Relaxed crystal structures

Fe5B2 (Cmmm), relaxed in r2SCAN+rVV10:
{"group": "Cmmm", "cell": {"a": 2.893, "b": 16.345, "c": 2.854}, "sites": [["Fe", "2a", 0, 0, 0], ["Fe", "4i", 0, 0.1794, 0], ["Fe", "4j", 0, 0.414, 0.5], ["B", "4j", 0, 0.2806, 0.5]]}

Fe5B2 (C2/c), relaxed in r2SCAN+rVV10:
{"group": "C2/c", "cell": {"a": 11.305, "b": 4.595, "c": 5.256, "beta": 96.8}, "sites": [["Fe", "8f", 0.0903, 0.1066, 0.4273], ["Fe", "8f", 0.221, 0.611, 0.2988], ["Fe", "4e", 0, 0.5851, 0.25], ["B", "8f", 0.1077, 0.3087, 0.0777]]}

Fe5B2 (C2/c), relaxed in vdW-DF-cx:
{"group": "C2/c", "cell": {"a": 11.328, "b": 4.426, "c": 5.27, "beta": 97.34}, "sites": [["Fe", "8f", 0.0932, 0.1136, 0.43], ["Fe", "8f", 0.2212, 0.5964, 0.3117], ["Fe", "4e", 0, 0.5971, 0.25], ["B", "8f", 0.1092, 0.3157, 0.0797]]}

Fe5Al6 (Immm), relaxed in r2SCAN+rVV10:
{"group": "Immm", "cell": {"a": 3.94, "b": 6.444, "c": 11.418}, "sites": [["Fe", "2a", 0, 0, 0], ["Fe", "4i", 0, 0, 0.3114], ["Fe", "4j", 0.5, 0, 0.1483], ["Al", "4h", 0, 0.2057, 0.5], ["Al", "8l", 0, 0.2755, 0.1624]]}

Fe5Al6 (I4/mmm), relaxed in r2SCAN+rVV10:
{"group": "I4/mmm", "cell": {"a": 2.975, "c": 30.392}, "sites": [["Fe", "2a", 0, 0, 0], ["Fe", "4e", 0, 0, 0.0885], ["Fe", "4e", 0, 0, 0.1816], ["Al", "4e", 0, 0, 0.4545], ["Al", "4e", 0, 0, 0.3637], ["Al", "4e", 0, 0, 0.277]]}

Zr6Mn7 (C2/m), relaxed in r2SCAN+rVV10:
{"group": "C2/m", "cell": {"a": 8.917, "b": 5.286, "c": 10.2, "beta": 107.91}, "sites": [["Zr", "4i", 0.165, 0, 0.4987], ["Zr", "4i", 0.3477, 0, 0.0479], ["Zr", "4i", 0.4503, 0, 0.3545], ["Mn", "2a", 0, 0, 0], ["Mn", "4i", 0.1013, 0, 0.7795], ["Mn", "8j", 0.1513, 0.2492, 0.2175]]}
